Relaxed point defects in YRh2Si2 (I4/mmm)

Each is one defect in a periodic cell, named by the atoms that it adds and removes. Nearby atoms may have rearranged, and its site needn't be the most stable one. Unless it was free, the lattice is the bulk crystal's, which may come from another functional.

One interstitial H atom (HRh4Si4Y2), relaxed in PBEsol with the lattice free:
11
Lattice="4.0292 4.0293 -0.001 4.033 -4.0332 0.0009 2.0166 -2.0154 -4.9713" pbc="T T T"
H 8.061 -2.116 -4.255
Si 4.032 -3.979 -3.812
Si 4.032 -0.065 -3.813
Rh 8.064 -2.021 -2.556
Rh 6.05 -4.038 -2.548
Rh 4.032 -2.022 -2.512
Rh 6.046 -0.005 -2.542
Si 6.045 -2.017 -1.267
Si 6.048 2.007 -1.263
Y 4.076 -4.047 -0.088
Y 3.987 0.016 -0.088
